Relaxed structures from a DFT study of Si on Ta's site in Ta2O5 (C2/c)

They can include metastable forms and reference structures, such as a clean host or a free molecule. Learned potentials proposed many of the starting structures, and made any amorphous part.

A periodic cell (O50SiTa19, charge -1), relaxed in r2SCAN:
70
Lattice="6.4114 -7.3006 0.0282 -7.7548 -2.4335 5.341 -5.068 -7.3006 -5.3974" pbc="T T T"
Ta -0.565 -13.456 -4.126
O -5.186 -6.677 -4.034
Ta -3.626 -11.04 -3.929
Si -3.525 -6.057 -3.872
O -1.729 -14.956 -3.404
O -1.81 -10.07 -3.37
O 2.215 -11.976 -2.865
O -4.318 -9.503 -2.817
O -0.753 -12.458 -2.579
O -7.172 -10.021 -2.587
O -0.758 -7.562 -2.538
O -3.3 -6.91 -2.182
O -3.296 -11.877 -2.01
O 3.11 -9.394 -2.005
Ta -1.485 -10.996 -1.458
Ta -7.837 -8.506 -1.483
Ta -1.442 -6.048 -1.472
O 0.318 -10.299 -1.398
O -6.064 -7.789 -1.402
O 0.338 -5.353 -1.363
O -6.085 -12.682 -1.343
Ta 2.102 -10.984 -1.334
Ta -4.266 -8.452 -1.33
Ta 2.124 -6.049 -1.21
Ta -4.358 -13.527 -1.148
O -2.427 -14.264 -0.693
O -8.89 -11.805 -0.705
O -2.463 -9.385 -0.714
O -2.46 -4.519 -0.713
O 3.99 -6.951 -0.649
O -4.975 -9.95 -0.161
O -4.973 -5.132 -0.162
O 1.448 -7.556 -0.123
O 1.445 -2.671 -0.066
O -4.922 -14.916 -0.004
O -7.857 -14.334 0.094
O -1.462 -11.917 0.145
O -7.854 -9.452 0.098
O -1.496 -7.026 0.082
O -1.449 -2.155 0.13
O -3.962 -2.784 0.638
O -3.961 -12.492 0.685
O -10.42 -9.953 0.685
O -3.966 -7.613 0.652
O 2.474 -5.214 0.688
Ta -8.602 -10.926 1.219
Ta -2.128 -8.534 1.235
Ta -8.548 -6.133 1.217
Ta -2.13 -3.664 1.228
O -6.796 -11.618 1.298
O -0.337 -9.203 1.314
O -6.76 -6.805 1.323
O -0.354 -4.386 1.311
Ta -5.014 -10.94 1.378
Ta 1.462 -8.537 1.442
Ta -4.992 -6.07 1.424
O -9.604 -7.693 1.911
O -3.129 -10.075 1.977
O -3.144 -5.198 1.995
O -5.61 -9.465 2.558
O 0.776 -7.087 2.602
O -5.653 -4.596 2.585
O -2.127 -7.541 2.79
O -8.547 -5.175 2.796
O -4.611 -2.106 3.347
O -4.626 -6.949 3.352
Ta -2.818 -10.954 3.907
Ta -2.797 -6.041 3.937
O -1.046 -10.226 3.992
Ta -5.688 -3.593 4.162

A periodic cell (O50SiTa19, charge +1), relaxed in r2SCAN:
70
Lattice="6.4114 -7.3006 0.0282 -7.7548 -2.4335 5.341 -5.068 -7.3006 -5.3974" pbc="T T T"
Ta -0.669 -13.431 -4.098
Ta -3.61 -10.961 -3.976
O -5.321 -6.651 -3.873
Si -3.742 -5.972 -3.63
O -1.753 -14.96 -3.363
O -1.777 -10.069 -3.367
O 2.12 -11.881 -2.827
O -4.318 -9.497 -2.82
O -7.159 -10.043 -2.567
O -0.818 -7.572 -2.635
O -0.822 -12.416 -2.545
O -3.356 -6.905 -2.188
O -3.329 -11.85 -2.026
O 3.155 -9.385 -1.969
Ta -7.84 -8.557 -1.465
Ta -1.42 -6.057 -1.515
Ta -1.414 -10.946 -1.411
O 0.34 -5.364 -1.39
Ta -4.205 -13.374 -1.267
O -6.038 -12.814 -1.267
O 0.34 -10.223 -1.312
Ta -4.287 -8.485 -1.303
O -6.087 -7.833 -1.326
Ta 2.129 -10.927 -1.243
Ta 2.132 -6.06 -1.242
O -2.482 -14.318 -0.677
O -8.883 -11.789 -0.667
O -2.478 -9.385 -0.717
O -2.455 -4.533 -0.695
O 3.975 -6.948 -0.645
O -4.969 -10.019 -0.176
O -4.969 -5.131 -0.162
O 1.45 -7.551 -0.136
O -4.947 -15.21 0.042
O 1.483 -2.493 -0.027
O -7.886 -14.325 0.113
O -1.504 -11.933 0.138
O -7.923 -9.539 0.12
O -1.486 -7.049 0.056
O -1.409 -2.151 0.165
O -10.758 -9.304 0.37
O -3.962 -7.64 0.643
O -3.977 -12.582 0.675
O 2.438 -5.177 0.671
O -3.928 -2.777 0.653
Ta -8.329 -11.107 1.229
Ta -2.08 -8.516 1.222
Ta -2.097 -3.694 1.239
O -0.314 -9.226 1.312
O -6.76 -6.826 1.309
Ta -8.557 -6.157 1.259
O -0.314 -4.377 1.301
O -6.639 -11.779 1.398
Ta -4.864 -10.93 1.402
Ta 1.473 -8.53 1.42
Ta -4.985 -6.123 1.39
O -3.111 -10.088 1.955
O -9.665 -7.631 1.997
O -3.141 -5.202 2.007
O -5.623 -9.484 2.531
O -5.682 -4.606 2.516
O 0.773 -7.092 2.602
O -2.129 -7.554 2.793
O -8.533 -5.159 2.802
O -4.629 -6.944 3.345
O -4.594 -2.116 3.305
O -1.045 -10.202 3.91
Ta -2.793 -6.074 3.935
Ta -2.797 -10.953 3.956
Ta -5.694 -3.58 4.015

A periodic cell (O50SiTa19, charge +3, atomic moments summing to 1.7 μB), relaxed in r2SCAN:
70
Lattice="6.4114 -7.3006 0.0282 -7.7548 -2.4335 5.341 -5.068 -7.3006 -5.3974" pbc="T T T"
Ta -0.666 -13.428 -4.145
Ta -3.49 -10.939 -4.069
O -5.379 -6.99 -4.014
Si -3.945 -7.615 -3.548
O -1.785 -10.059 -3.418
O -1.799 -14.894 -3.337
O -4.262 -9.157 -2.973
O -0.752 -12.41 -2.597
O -7.184 -9.946 -2.546
O -0.838 -7.593 -2.548
O -3.279 -11.639 -2.053
O -3.434 -6.984 -2.119
O 3.122 -9.484 -2.028
Ta -1.331 -10.892 -1.452
Ta -7.872 -8.443 -1.452
Ta -1.471 -6.058 -1.526
O 0.457 -10.243 -1.402
Ta -4.199 -13.063 -1.273
O -6.063 -12.653 -1.308
O -6.085 -7.82 -1.274
O 0.31 -5.404 -1.273
Ta 2.1 -6.046 -1.246
Ta -4.361 -8.619 -0.99
Ta 2.201 -10.786 -0.843
O -2.568 -14.209 -0.687
O -8.886 -11.788 -0.726
O -2.463 -9.393 -0.686
O 3.947 -6.951 -0.655
O -2.482 -4.498 -0.65
O -5.229 -14.889 -0.199
O -5.027 -10.171 -0.198
O -4.954 -5.158 -0.216
O 1.414 -2.717 -0.233
O 1.455 -7.551 -0.113
O -7.837 -14.348 0.102
O -1.433 -11.87 0.07
O -7.948 -9.411 0.137
O -1.545 -7.023 0.117
O -1.48 -2.181 0.125
O -3.978 -12.536 0.672
O -10.517 -10.156 0.684
O -4.012 -7.67 0.671
O 2.481 -5.198 0.682
O -3.999 -2.716 0.778
O -5.136 -14.909 1.023
Ta -8.474 -10.945 1.188
Ta -2.051 -8.509 1.245
O -6.751 -11.705 1.343
O -6.721 -6.775 1.312
Ta -8.512 -6.093 1.252
Ta -1.976 -3.667 1.324
O -0.307 -9.218 1.374
Ta -4.988 -6.038 1.439
Ta -4.982 -10.989 1.543
O -0.232 -4.313 1.481
Ta 1.388 -8.316 1.554
O -3.173 -10.051 2.005
O -3.097 -5.174 2.001
O -9.394 -7.51 2.112
O -5.695 -9.473 2.523
O -5.641 -4.526 2.468
O 0.717 -6.908 2.631
O -2.111 -7.54 2.823
O -8.463 -5.016 2.756
O -4.636 -6.933 3.335
O -4.65 -2.02 3.385
Ta -2.722 -10.9 3.93
Ta -2.773 -6.057 3.919
O -0.99 -10.166 4.071
Ta -5.62 -3.586 4.056

A periodic cell (O50SiTa19, atomic moments summing to 0.9 μB), relaxed in r2SCAN:
70
Lattice="6.4114 -7.3006 0.0282 -7.7548 -2.4335 5.341 -5.068 -7.3006 -5.3974" pbc="T T T"
Ta -0.578 -13.449 -4.121
O -5.194 -6.668 -4.023
Ta -3.633 -11.029 -3.928
Si -3.56 -6.035 -3.819
O -1.736 -14.952 -3.388
O -1.813 -10.055 -3.364
O 2.197 -11.968 -2.855
O -4.327 -9.503 -2.816
O -0.766 -12.44 -2.576
O -7.172 -10.025 -2.58
O -0.765 -7.552 -2.55
O -3.313 -6.91 -2.19
O -3.305 -11.872 -2.006
O 3.116 -9.396 -1.994
Ta -7.832 -8.511 -1.496
Ta -1.427 -6.043 -1.471
Ta -1.466 -10.976 -1.445
O 0.321 -10.277 -1.378
O -6.073 -7.79 -1.384
O 0.34 -5.343 -1.353
O -6.083 -12.706 -1.319
Ta 2.106 -10.97 -1.312
Ta -4.272 -8.457 -1.324
Ta -4.328 -13.47 -1.178
Ta 2.127 -6.049 -1.209
O -2.454 -14.282 -0.683
O -8.901 -11.796 -0.693
O -2.474 -9.384 -0.713
O -2.464 -4.522 -0.707
O 3.982 -6.949 -0.644
O -4.986 -9.96 -0.163
O -4.977 -5.131 -0.163
O 1.442 -7.55 -0.116
O -4.907 -14.919 0.033
O 1.449 -2.617 -0.044
O -7.868 -14.327 0.101
O -1.467 -11.926 0.138
O -7.901 -9.463 0.099
O -1.492 -7.032 0.083
O -1.444 -2.152 0.14
O -3.965 -7.618 0.648
O -3.958 -2.783 0.643
O -3.959 -12.499 0.684
O -10.459 -9.881 0.688
O 2.461 -5.2 0.692
Ta -8.53 -10.962 1.228
Ta -2.117 -8.528 1.238
Ta -8.546 -6.13 1.229
Ta -2.129 -3.67 1.23
O -6.768 -11.643 1.323
O -0.335 -9.215 1.317
O -6.764 -6.814 1.319
O -0.353 -4.389 1.313
Ta -4.979 -10.926 1.388
Ta 1.457 -8.541 1.437
Ta -4.991 -6.091 1.409
O -9.616 -7.682 1.934
O -3.135 -10.073 1.976
O -3.153 -5.195 1.999
O -5.621 -9.464 2.56
O 0.77 -7.096 2.621
O -5.673 -4.607 2.563
O -2.128 -7.538 2.796
O -8.544 -5.165 2.799
O -4.613 -2.11 3.344
O -4.63 -6.946 3.352
Ta -2.813 -10.952 3.921
Ta -2.813 -6.045 3.938
O -1.046 -10.214 3.983
Ta -5.694 -3.604 4.107

A periodic cell (O50SiTa19, charge +2, atomic moments summing to 0.9 μB), relaxed in r2SCAN:
70
Lattice="6.4114 -7.3006 0.0282 -7.7548 -2.4335 5.341 -5.068 -7.3006 -5.3974" pbc="T T T"
Ta -0.71 -13.43 -4.139
Ta -3.505 -10.904 -4.022
O -5.484 -7.038 -4.017
Si -3.895 -7.282 -3.649
O -1.781 -10.074 -3.4
O -1.836 -14.901 -3.333
O -4.193 -9.001 -3.022
O -0.767 -12.433 -2.573
O -7.176 -9.941 -2.555
O -0.847 -7.591 -2.541
O -3.416 -6.876 -2.102
O -3.306 -11.71 -2.004
O 3.107 -9.458 -2.033
Ta -1.475 -6.039 -1.508
Ta -1.376 -10.926 -1.445
O 0.429 -10.265 -1.422
Ta -7.872 -8.441 -1.446
O -6.089 -12.654 -1.297
O -6.088 -7.81 -1.281
O 0.313 -5.384 -1.255
Ta -4.274 -13.182 -1.198
Ta 2.09 -6.043 -1.241
Ta -4.341 -8.588 -1.105
Ta 2.18 -10.775 -0.891
O -2.508 -14.208 -0.671
O -8.884 -11.809 -0.725
O -2.463 -9.383 -0.708
O 3.924 -6.946 -0.656
O -2.491 -4.487 -0.662
O -4.987 -15.035 -0.178
O -5.003 -10.12 -0.215
O -4.959 -5.148 -0.23
O 1.417 -2.725 -0.216
O 1.44 -7.544 -0.097
O -7.833 -14.357 0.11
O -1.422 -11.849 0.113
O -7.92 -9.429 0.131
O -1.515 -7.015 0.124
O -1.505 -2.181 0.115
O -3.992 -7.646 0.621
O -3.981 -12.537 0.702
O -10.455 -10.173 0.653
O 2.455 -5.169 0.689
O -4.016 -2.722 0.749
O -5.081 -15.16 1.157
Ta -8.493 -10.942 1.199
Ta -2.075 -8.503 1.229
O -6.752 -11.687 1.332
O -6.708 -6.769 1.314
Ta -8.502 -6.091 1.254
Ta -1.991 -3.665 1.322
O -0.331 -9.228 1.367
Ta -4.969 -6.049 1.41
Ta -4.989 -10.965 1.498
O -0.245 -4.283 1.494
Ta 1.366 -8.339 1.56
O -3.182 -10.041 1.997
O -3.098 -5.175 1.992
O -9.321 -7.532 2.114
O -5.7 -9.467 2.526
O -5.625 -4.541 2.473
O 0.682 -6.953 2.652
O -2.125 -7.546 2.812
O -8.477 -5.016 2.768
O -4.636 -6.94 3.329
O -4.634 -2.05 3.366
Ta -2.743 -10.9 3.926
Ta -2.792 -6.077 3.937
O -1 -10.192 4.07
Ta -5.629 -3.597 4.061

A periodic cell (O120SiTa47, charge -1), relaxed in r2SCAN:
168
Lattice="-12.8228 0 -0.0563 -3.7247 7.3006 -10.7666 -3.7247 -7.3006 -10.7666" pbc="T T T"
O -17.854 -0.227 -20.841
O -7.551 0.607 -20.163
O -10.514 -0.354 -19.551
O -13.063 0.266 -18.979
O -15.953 -0.283 -18.712
O -18.499 0.38 -18.366
O -12.067 -2.089 -18.18
Ta -16.645 1.238 -17.664
Ta -10.234 -1.187 -17.612
Ta -6.663 -1.148 -17.466
O -8.453 -0.484 -17.526
O -14.876 1.939 -17.547
Ta -13.097 1.22 -17.398
O -17.668 -2.072 -16.917
O -17.662 2.773 -16.898
O -11.253 0.339 -16.84
O -7.337 -2.675 -16.314
O -13.756 -0.272 -16.274
O -7.351 2.144 -16.316
O -16.693 0.27 -16.095
O -10.234 -2.167 -16.041
O -10.234 2.683 -16.024
O -12.744 -2.792 -15.496
O -6.347 -0.336 -15.498
O -12.758 2.104 -15.47
Ta -17.328 -1.234 -14.96
Ta -17.342 3.627 -14.954
Ta -10.894 -3.67 -14.925
O -15.559 -1.945 -14.859
Ta -10.932 1.198 -14.885
O -9.119 -4.377 -14.848
Ta -7.346 -3.652 -14.762
O -9.147 0.495 -14.808
O -15.554 2.934 -14.841
Ta -13.772 -1.281 -14.703
Ta -7.37 1.196 -14.735
Ta -13.792 3.667 -14.709
O -5.51 -2.778 -14.16
O -11.936 -0.356 -14.154
O -5.527 2.079 -14.152
O -11.925 4.526 -14.152
O -14.439 -4.662 -13.582
O -8.026 -2.177 -13.616
O -14.446 0.251 -13.622
O -8.031 2.703 -13.613
O -14.429 5.154 -13.574
O -17.319 -5.141 -13.389
O -17.33 -0.269 -13.391
O -17.322 4.579 -13.374
O -10.899 -2.727 -13.344
O -10.923 2.175 -13.324
O -6.994 -4.525 -12.798
O -13.428 -2.143 -12.792
O -7.025 0.331 -12.788
O -13.429 2.781 -12.788
O -7.007 5.199 -12.782
Ta -11.539 -6.069 -12.243
Ta -5.169 -3.638 -12.205
Ta -11.643 -1.265 -12.213
Ta -5.185 1.223 -12.205
O -16.227 1.925 -12.161
Ta -11.596 3.688 -12.209
Ta -5.169 6.081 -12.214
O -9.763 -5.369 -12.143
O -16.209 -2.974 -12.136
O -9.839 -0.542 -12.134
Ta -14.448 1.226 -12.062
O -9.811 4.373 -12.123
Ta -7.98 -6.064 -12.021
Ta -8.064 -1.214 -12.043
Ta -8.034 3.664 -12.039
Ta -14.458 6.176 -12.004
Ta -14.49 -3.814 -11.924
O -12.552 -4.538 -11.48
O -6.186 -2.1 -11.466
O -12.606 0.329 -11.476
O -6.192 2.772 -11.464
O -12.614 5.233 -11.459
O -8.689 -2.724 -10.919
O -15.113 -0.276 -10.949
O -8.698 2.154 -10.928
O -15.112 4.632 -10.928
O -8.669 7.03 -10.922
O -15.044 -5.206 -10.785
O -11.558 -7.021 -10.665
O -11.59 2.702 -10.652
O -5.158 -4.613 -10.638
O -11.588 -2.2 -10.629
O -5.179 0.252 -10.641
O -5.164 5.132 -10.631
O -7.647 -5.225 -10.101
O -14.08 -2.792 -10.107
O -7.688 -0.36 -10.101
O -14.099 2.083 -10.123
O -7.683 4.516 -10.094
Ta -5.616 -6.166 -9.514
Ta -12.244 -3.725 -9.532
Ta -5.845 -1.259 -9.525
O -10.476 0.488 -9.45
Ta -12.253 1.187 -9.549
Ta -5.845 3.631 -9.513
O -10.488 5.415 -9.454
Ta -12.294 6.116 -9.549
O -10.464 -4.407 -9.439
Ta -8.664 -3.733 -9.369
O -4.063 -1.954 -9.427
Ta -15.108 -1.254 -9.386
Ta -8.697 1.187 -9.358
O -4.066 2.921 -9.434
Ta -15.113 3.628 -9.386
Si -14.997 -6.072 -9.296
Ta -8.698 6.078 -9.35
O -13.316 -5.28 -8.847
O -6.849 -2.803 -8.782
O -13.263 -0.363 -8.805
O -6.857 2.076 -8.785
O -13.277 4.534 -8.805
O -15.658 -4.696 -8.322
O -9.349 -2.203 -8.233
O -2.948 0.255 -8.216
O -9.364 2.695 -8.242
O -2.978 5.125 -8.216
O -5.803 -5.163 -7.964
O -12.268 -2.755 -7.96
O -5.845 -0.28 -7.961
O -12.261 2.164 -7.983
O -5.839 4.58 -7.939
O -14.766 -2.109 -7.453
O -8.34 -4.55 -7.403
O -8.351 0.334 -7.418
O -14.767 2.779 -7.446
Ta -12.918 -1.222 -6.87
Ta -12.922 3.674 -6.874
Ta -6.491 -3.68 -6.845
O -4.713 -2.978 -6.786
O -11.141 -0.527 -6.786
Ta -6.509 1.223 -6.84
O -4.731 1.928 -6.754
O -11.141 4.367 -6.771
Ta -2.935 -3.71 -6.732
Ta -9.354 -1.23 -6.682
Ta -9.365 3.663 -6.673
Ta -2.953 1.227 -6.65
O -7.515 -2.114 -6.094
O -13.936 0.333 -6.131
O -7.524 2.769 -6.103
O -10.043 -2.696 -5.53
O -3.629 -0.27 -5.533
O -10.034 2.168 -5.549
O -12.927 -2.172 -5.291
O -6.505 0.258 -5.271
O -12.932 2.704 -5.305
O -2.615 -2.795 -4.718
O -9.012 -0.35 -4.726
O -2.608 2.086 -4.715
Ta -7.184 -1.246 -4.158
Ta -13.59 1.19 -4.188
O -5.403 -1.949 -4.067
O -11.812 0.488 -4.101
Ta -3.624 -1.254 -3.976
Ta -10.037 1.199 -3.977
O -1.775 -0.361 -3.392
O -8.185 2.082 -3.414
O -4.254 0.245 -2.819
O -7.159 -0.277 -2.586
O -9.666 0.339 -2.04
O -12.509 -0.474 -1.416
O -2.405 0.34 -0.67

A periodic cell (O120SiTa47, charge +1), relaxed in r2SCAN:
168
Lattice="-12.8228 0 -0.0563 -3.7247 7.3006 -10.7666 -3.7247 -7.3006 -10.7666" pbc="T T T"
O -7.678 0.633 -20.012
O -10.517 -0.366 -19.534
O -13.067 0.255 -19.017
O -16.006 -0.279 -18.829
O -18.545 0.398 -18.378
O -12.03 -2.093 -18.153
Ta -16.627 1.232 -17.696
Ta -10.208 -1.225 -17.557
O -14.862 1.92 -17.571
O -8.445 -0.493 -17.474
Ta -13.072 1.227 -17.45
Ta -6.67 -1.186 -17.417
O -17.664 -2.087 -16.912
O -17.663 2.755 -16.892
O -11.247 0.328 -16.848
O -7.342 -2.696 -16.303
O -13.767 -0.282 -16.34
O -7.356 2.158 -16.303
O -16.681 0.235 -16.135
O -10.208 -2.178 -15.99
O -10.25 2.692 -16.02
O -12.731 -2.785 -15.482
O -6.33 -0.34 -15.49
O -12.758 2.072 -15.493
Ta -17.304 -1.231 -14.955
Ta -17.316 3.61 -14.957
Ta -10.892 -3.692 -14.894
Ta -10.903 1.189 -14.902
O -15.539 2.906 -14.862
O -9.112 -4.382 -14.805
O -15.534 -1.944 -14.848
Ta -13.755 -1.235 -14.775
O -9.132 0.489 -14.802
Ta -13.767 3.611 -14.767
Ta -7.335 -3.666 -14.738
Ta -7.348 1.197 -14.731
O -11.922 -0.367 -14.156
O -5.516 2.073 -14.154
O -11.947 4.529 -14.162
O -5.488 -2.781 -14.148
O -14.429 -4.672 -13.584
O -8.005 -2.17 -13.615
O -14.417 0.252 -13.638
O -8.023 2.696 -13.61
O -14.476 5.125 -13.638
O -17.32 -5.151 -13.381
O -17.302 -0.267 -13.388
O -17.331 4.566 -13.379
O -10.916 -2.72 -13.325
O -10.926 2.168 -13.335
O -6.988 -4.528 -12.783
O -13.442 -2.14 -12.806
O -6.996 0.333 -12.785
O -13.433 2.79 -12.805
O -7.011 5.205 -12.787
Ta -11.55 -6.122 -12.235
Ta -5.143 -3.649 -12.202
Ta -11.548 -1.21 -12.206
Ta -5.163 1.228 -12.199
O -16.202 1.932 -12.165
Ta -11.596 3.673 -12.238
Ta -5.19 6.071 -12.216
O -9.791 -5.403 -12.106
Ta -14.326 -3.655 -12.054
O -16.153 -3.077 -12.064
O -9.788 -0.51 -12.109
Ta -14.434 1.221 -12.069
O -9.812 4.362 -12.131
Ta -14.488 6.148 -12.137
Ta -7.985 -6.061 -12.023
Ta -8 -1.217 -12.038
Ta -8.03 3.656 -12.041
O -12.603 -4.589 -11.463
O -6.16 -2.1 -11.465
O -12.583 0.339 -11.489
O -6.173 2.773 -11.463
O -12.609 5.255 -11.427
O -15.085 -0.292 -10.956
O -8.681 -2.718 -10.934
O -8.686 2.164 -10.92
O -8.663 7.006 -10.927
O -15.057 4.803 -10.838
O -11.622 -7.103 -10.651
O -15.056 -5.496 -10.738
O -11.63 -2.205 -10.661
O -11.59 2.717 -10.661
O -5.159 -4.607 -10.625
O -5.162 0.256 -10.636
O -5.14 5.135 -10.629
O -14.462 -6.882 -10.384
O -7.671 -5.221 -10.095
O -14.121 -2.859 -10.111
O -7.667 -0.355 -10.096
O -14.089 2.11 -10.144
O -7.633 4.511 -10.101
Ta -5.703 -6.117 -9.506
Ta -12.272 -3.723 -9.503
Ta -5.831 -1.248 -9.508
O -10.466 0.501 -9.454
Ta -12.242 1.193 -9.548
O -4.019 2.938 -9.457
Ta -5.808 3.622 -9.513
Ta -12.022 5.935 -9.541
O -10.48 -4.393 -9.45
Ta -8.689 -3.702 -9.373
O -4.052 -1.948 -9.415
Ta -15.1 -1.253 -9.382
Ta -8.681 1.19 -9.353
Ta -15.077 3.65 -9.372
O -10.327 5.258 -9.378
Ta -8.543 6.095 -9.344
Si -15.21 -5.984 -9.045
O -13.365 -5.198 -8.764
O -6.855 -2.787 -8.775
O -13.256 -0.357 -8.817
O -6.834 2.082 -8.778
O -13.225 4.536 -8.811
O -9.36 -2.179 -8.252
O -2.937 -4.591 -8.23
O -2.938 0.261 -8.224
O -9.341 2.692 -8.231
O -2.959 5.124 -8.192
O -12.244 -2.715 -7.965
O -12.252 2.166 -7.981
O -5.859 -5.138 -7.938
O -5.829 -0.275 -7.942
O -5.814 4.586 -7.938
O -14.749 2.792 -7.462
O -8.36 -4.528 -7.407
O -14.754 -2.092 -7.441
O -8.337 0.338 -7.414
Ta -12.907 -1.204 -6.857
Ta -6.498 -3.653 -6.836
O -11.133 -0.499 -6.772
Ta -6.497 1.229 -6.83
Ta -12.903 3.664 -6.85
O -11.129 4.379 -6.771
O -4.726 -2.935 -6.739
Ta -9.358 -1.215 -6.691
Ta -2.945 1.233 -6.657
O -4.72 1.94 -6.748
Ta -9.347 3.67 -6.673
Ta -2.948 -3.632 -6.641
O -7.524 -2.097 -6.089
O -13.931 0.345 -6.133
O -7.512 2.774 -6.077
O -10.035 -2.709 -5.556
O -10.026 2.181 -5.551
O -3.626 -0.264 -5.541
O -12.922 -2.173 -5.293
O -6.501 0.265 -5.257
O -12.913 2.699 -5.288
O -2.612 -2.787 -4.715
O -9.011 -0.352 -4.736
O -2.597 2.087 -4.715
Ta -7.173 -1.25 -4.167
Ta -13.588 1.181 -4.18
O -5.402 -1.953 -4.064
O -11.806 0.48 -4.109
Ta -3.628 -1.23 -3.972
Ta -10.031 1.179 -4.008
O -1.792 -0.359 -3.402
O -8.182 2.065 -3.383
O -4.274 0.259 -2.827
O -7.16 -0.3 -2.573
O -9.665 0.313 -2.084
O -12.532 -0.483 -1.509
O -2.43 0.338 -0.665

A periodic cell (O120SiTa47, charge +3, atomic moments summing to 1.7 μB), relaxed in r2SCAN:
168
Lattice="-12.8228 0 -0.0563 -3.7247 7.3006 -10.7666 -3.7247 -7.3006 -10.7666" pbc="T T T"
O -17.96 -0.435 -20.839
O -7.75 0.282 -20.154
Si -19.148 -0.351 -19.735
O -10.573 -0.336 -19.54
O -13.089 0.307 -19.038
O -16.043 -0.3 -18.749
O -18.633 0.301 -18.302
O -12.075 -2.076 -18.171
Ta -16.667 1.241 -17.733
Ta -10.244 -1.197 -17.582
Ta -13.086 1.275 -17.472
O -14.89 1.904 -17.494
O -8.453 -0.529 -17.436
Ta -6.749 -1.31 -17.098
O -17.687 -2.118 -16.854
O -11.244 0.364 -16.869
O -17.706 2.784 -16.878
O -13.742 -0.264 -16.406
O -7.415 -2.852 -16.302
O -7.33 2.148 -16.346
O -16.733 0.257 -16.1
O -10.225 -2.172 -16.018
O -10.19 2.725 -16.042
O -12.73 -2.763 -15.493
O -12.71 2.097 -15.516
O -6.378 -0.361 -15.449
Ta -10.89 -3.657 -14.9
Ta -17.222 -1.217 -14.933
Ta -10.871 1.232 -14.935
Ta -17.181 3.595 -14.906
O -15.474 -1.927 -14.828
Ta -13.698 -1.172 -14.828
O -9.101 0.518 -14.814
O -15.462 2.881 -14.813
Ta -13.682 3.646 -14.759
O -9.119 -4.383 -14.745
Ta -7.359 1.287 -14.691
Ta -7.335 -3.747 -14.602
O -11.89 -0.318 -14.199
O -5.483 2.108 -14.161
O -11.91 4.535 -14.162
O -5.479 -2.775 -14.128
O -14.404 0.307 -13.691
O -14.445 5.129 -13.662
O -14.413 -4.599 -13.573
O -7.98 -2.142 -13.63
O -8.01 2.759 -13.623
O -17.296 -5.125 -13.364
O -17.287 -0.253 -13.366
O -17.298 4.599 -13.373
O -10.899 -2.662 -13.348
O -10.885 2.181 -13.346
O -13.38 -1.995 -12.862
O -6.972 0.376 -12.803
O -13.386 2.789 -12.799
O -7.013 5.254 -12.771
O -6.99 -4.511 -12.743
Ta -11.592 -6.076 -12.222
Ta -5.093 -3.61 -12.194
Ta -11.468 -1.125 -12.234
Ta -5.136 1.253 -12.195
O -16.183 1.955 -12.166
Ta -11.561 3.655 -12.211
Ta -5.16 6.1 -12.197
O -9.824 -5.345 -12.051
Ta -14.277 -3.453 -12.134
O -16.139 -2.951 -12.116
O -9.715 -0.439 -12.12
Ta -14.412 1.227 -12.104
O -9.789 4.386 -12.113
Ta -14.445 6.077 -12.094
Ta -7.947 -1.192 -12.047
Ta -8.016 3.698 -12.004
Ta -8.047 -6.021 -11.902
O -12.673 -4.526 -11.461
O -6.132 -2.076 -11.463
O -12.561 0.378 -11.493
O -6.166 2.795 -11.459
O -12.596 5.221 -11.471
O -15.343 -5.182 -10.951
O -8.643 -2.694 -10.95
O -15.064 -0.275 -10.976
O -15.104 4.565 -10.96
O -8.675 2.173 -10.927
O -8.701 7.021 -10.925
O -11.558 -2.132 -10.714
O -11.663 -7.021 -10.627
O -5.112 -4.637 -10.635
O -5.134 0.295 -10.621
O -11.567 2.713 -10.63
O -5.148 5.133 -10.628
O -7.631 -5.209 -10.07
O -14.084 -2.796 -10.147
O -7.635 -0.335 -10.095
O -14.092 2.083 -10.128
O -7.666 4.534 -10.095
O -15.308 -5.127 -9.722
Ta -12.206 6.033 -9.562
Ta -5.737 -6.139 -9.519
Ta -12.216 -3.645 -9.518
Ta -5.8 -1.203 -9.504
Ta -12.206 1.178 -9.543
Ta -5.81 3.638 -9.505
O -10.424 -4.33 -9.448
Ta -8.661 -3.618 -9.356
O -4.032 -1.945 -9.441
Ta -15.095 -1.217 -9.389
O -10.443 0.489 -9.428
Ta -8.657 1.208 -9.354
O -4.03 2.969 -9.363
Ta -15.043 3.579 -9.403
O -10.455 5.359 -9.419
Ta -8.663 6.078 -9.324
O -6.81 -2.766 -8.78
O -13.253 -0.345 -8.791
O -6.837 2.093 -8.767
O -13.275 4.512 -8.797
O -13.101 -5.088 -8.674
O -2.915 5.416 -8.315
O -9.324 -2.129 -8.246
O -2.929 0.263 -8.201
O -9.347 2.699 -8.233
O -5.759 -5.15 -7.966
O -12.173 -2.605 -7.99
O -12.275 2.157 -7.973
O -5.808 -0.263 -7.923
O -5.836 4.616 -7.944
O -14.763 -2.174 -7.488
O -8.292 -4.501 -7.421
O -8.321 0.356 -7.4
O -14.798 2.834 -7.433
Ta -6.47 -3.633 -6.86
Ta -12.857 -1.173 -6.861
Ta -12.905 3.659 -6.857
O -4.642 -2.991 -6.818
Ta -6.491 1.246 -6.817
O -11.139 4.372 -6.763
Ta -9.321 -1.187 -6.66
O -11.11 -0.47 -6.705
O -4.715 1.938 -6.719
Ta -9.361 3.659 -6.663
Ta -2.942 1.237 -6.631
Ta -2.881 -3.457 -6.303
O -7.481 -2.08 -6.086
O -13.927 0.343 -6.116
O -7.516 2.785 -6.07
O -10.001 -2.708 -5.571
O -3.616 -0.263 -5.512
O -10.034 2.183 -5.526
O -12.947 -2.201 -5.308
O -12.909 2.694 -5.287
O -6.493 0.29 -5.233
O -9.002 -0.332 -4.706
O -2.596 2.076 -4.678
O -2.649 -2.722 -4.626
Ta -13.564 1.203 -4.166
Ta -7.164 -1.209 -4.137
O -11.797 0.485 -4.061
O -5.393 -1.915 -4.023
Ta -10.033 1.208 -3.966
Ta -3.691 -1.053 -3.84
O -1.79 -0.327 -3.357
O -8.193 2.102 -3.362
O -4.34 0.392 -2.813
O -7.182 -0.258 -2.541
O -9.705 0.338 -2.014
O -12.481 -0.492 -1.404
O -2.453 0.343 -0.675
